Relaxed structures from a DFT study of a recoiling O atom in SiO2; α-quartz structure, bonded to 2 Si, 180-atom cell at 0 K, 66° from pointing at a bonded neighbour, on a line that passes 1.4 Å from the O atom 3.0 Å ahead

They can include metastable forms, forms that only their symmetry keeps from distorting, and reference structures, such as a clean host or a free molecule. Many lattices were held, and may come from another functional. Learned potentials proposed many of the starting structures, and made any amorphous part.

A supercell after a recoil (120 O and 60 Si atoms), relaxed in r2SCAN:
180
Lattice="2.4538 -12.7503 5.4025 12.269 4.2501 -5.4025 -4.9076 8.5002 10.8049" pbc="T T T"
O 10.695 4.957 -2.931
O 8.818 3.094 -2.625
O 11.274 -1.268 -2.411
Si 9.724 4.209 -1.88
Si 12.168 -0.082 -1.774
Si 7.262 0.046 -1.77
O 6.465 1.33 -1.229
O 8.742 5.294 -1.189
O 11.158 1.004 -1.132
O 10.65 3.544 -0.73
O 10.589 -4.857 -0.586
O 8.182 -0.566 -0.587
O 5.7 3.692 -0.508
Si 8.815 6.465 -0.071
Si 11.187 -6.227 0.027
Si 3.807 -2.05 0.049
Si 8.739 -1.965 0.003
Si 11.159 2.187 -0.025
Si 6.322 2.307 0.04
O 10.222 -1.731 0.606
O 2.917 2.351 0.621
O 12.647 -5.929 0.652
O 5.266 -1.747 0.674
O 7.753 2.603 0.722
O 5.367 1.569 1.124
O 10.234 -6.808 1.202
O 7.755 -2.485 1.179
O 10.194 1.776 1.21
O 7.866 6.061 1.166
O 2.821 -2.502 1.251
O 12.673 -2.441 1.258
Si 8.756 -6.59 1.814
Si 13.679 -6.427 1.798
Si 1.331 -2.29 1.831
Si 6.288 -2.264 1.818
Si 11.174 -2.24 1.818
Si 3.906 1.798 1.771
Si 6.378 6.171 1.765
Si 8.74 2.019 1.864
O 6.007 4.672 2.277
O 0.791 -3.677 2.449
O 5.772 -3.677 2.406
O 10.62 -3.652 2.373
O 3.333 0.44 2.424
O 8.183 0.622 2.447
O 8.24 8.999 2.423
O 8.224 -7.974 2.459
O 4.064 2.9 2.942
O 6.394 -9.746 3.026
O 8.801 -5.466 2.977
O 3.904 -5.412 3.043
O 1.343 -1.175 3.008
O 6.354 -1.177 3.019
O 11.173 -1.154 3.028
O 6.37 7.239 2.988
O 8.814 3.078 3.088
Si 5.037 4.084 3.424
Si 7.267 -8.533 3.644
Si 9.749 -4.303 3.573
Si 4.867 -4.25 3.621
Si 2.333 -0.048 3.609
Si 7.307 -0.028 3.641
Si 9.769 4.263 3.629
Si 7.269 8.438 3.596
Si 2.454 -8.492 3.687
O 4.122 5.429 3.659
O 1.435 1.183 4.147
O 6.336 9.642 4.144
O 6.31 -7.36 4.221
O 3.933 -3.089 4.242
O 8.854 5.457 4.21
O 8.785 -3.207 4.262
O 1.609 -7.343 4.432
O 6.394 1.096 4.355
O 10.781 -4.896 4.672
O 8.31 -0.659 4.739
O 5.848 3.629 4.737
O 3.204 7.76 4.727
O 3.484 -9.128 4.757
O 0.904 -4.865 4.781
O 5.846 -4.824 4.775
O 3.215 -0.628 4.838
O 8.168 7.907 4.836
O 0.799 3.63 4.88
O 3.334 5.107 4.857
Si 3.891 -10.548 5.395
Si 6.314 -6.241 5.402
Si 8.758 -2.059 5.401
Si 3.811 -2.007 5.437
Si 1.392 2.221 5.393
Si 8.736 6.515 5.429
Si 6.281 10.703 5.371
Si 1.46 -6.177 5.544
Si 6.325 2.264 5.476
Si 3.7 6.524 5.627
O -1.949 2.388 5.902
O 7.8 -6.077 6.025
O 10.242 -1.867 6.01
O 0.384 -1.844 5.957
O 2.875 2.412 5.991
O 5.258 6.679 6.024
O 7.736 10.955 6.025
O 5.256 -1.715 6.096
O 0.397 6.821 6.081
O 7.759 2.561 6.151
O 2.853 -5.804 6.281
O 7.73 5.918 6.549
O 5.306 10.102 6.516
O 2.855 -10.986 6.551
O 5.293 -6.676 6.572
O 2.822 -2.593 6.58
O 7.734 -2.493 6.575
O 0.457 1.635 6.582
O 5.315 1.804 6.65
O 10.219 1.814 6.645
O -2.022 6.026 6.702
O 2.835 6.283 6.962
Si 3.829 10.378 7.109
Si 1.341 -2.327 7.171
Si 6.274 -2.262 7.233
Si 11.186 -2.329 7.238
Si -1.03 1.91 7.152
Si 3.817 1.976 7.228
Si 6.267 6.155 7.191
Si 8.761 2.032 7.307
Si 3.963 -6.244 7.406
Si 1.278 6.369 7.369
O 0.787 -3.688 7.847
O 5.755 -3.665 7.847
O -1.594 0.535 7.792
O 5.725 4.764 7.814
O 3.317 9.017 7.819
O 3.315 0.579 7.861
O 8.252 0.619 7.905
O 0.78 4.933 7.895
O 3.441 -7.606 8.127
O 1.549 -9.493 8.291
O 1.385 -1.179 8.306
O -1.002 3.044 8.311
O 6.35 -1.147 8.402
O 3.79 3.103 8.398
O 8.816 3.124 8.506
O 1.229 7.483 8.544
Si 4.756 -4.46 8.866
Si 2.367 -0.094 8.987
Si 7.282 0.001 9.046
Si -0.106 4.187 9.023
Si 4.768 4.234 9.017
Si 2.42 -8.4 9.097
Si -0.145 -4.249 9.051
O 3.738 -3.367 9.549
O 3.871 5.431 9.626
O 1.392 -7.335 9.748
O -1.052 -3.068 9.684
O 1.426 1.01 9.695
O 6.346 1.169 9.651
O -1.068 5.256 9.759
O 3.321 -0.806 10.079
O 0.901 3.549 10.115
O -1.612 7.804 10.139
O 0.797 -4.832 10.238
O 8.182 -0.625 10.239
O -1.563 -0.536 10.234
Si 3.792 -2.217 10.707
Si 1.394 2.179 10.809
Si 1.363 -6.198 10.893
Si -1.068 -1.945 10.858
O 5.29 -2.003 11.287
O 2.874 2.395 11.42
O 0.404 -1.72 11.482
O -2.089 2.547 11.5
O 2.824 -2.624 11.944
O 0.384 1.763 12.003
Si 1.387 -2.322 12.622
Si -1.077 2.006 12.644
O 0.797 -3.71 13.212
O -1.615 0.611 13.247
O -1.108 -5.46 13.81
Si -0.119 -4.325 14.398
O -1.041 -3.17 15.039
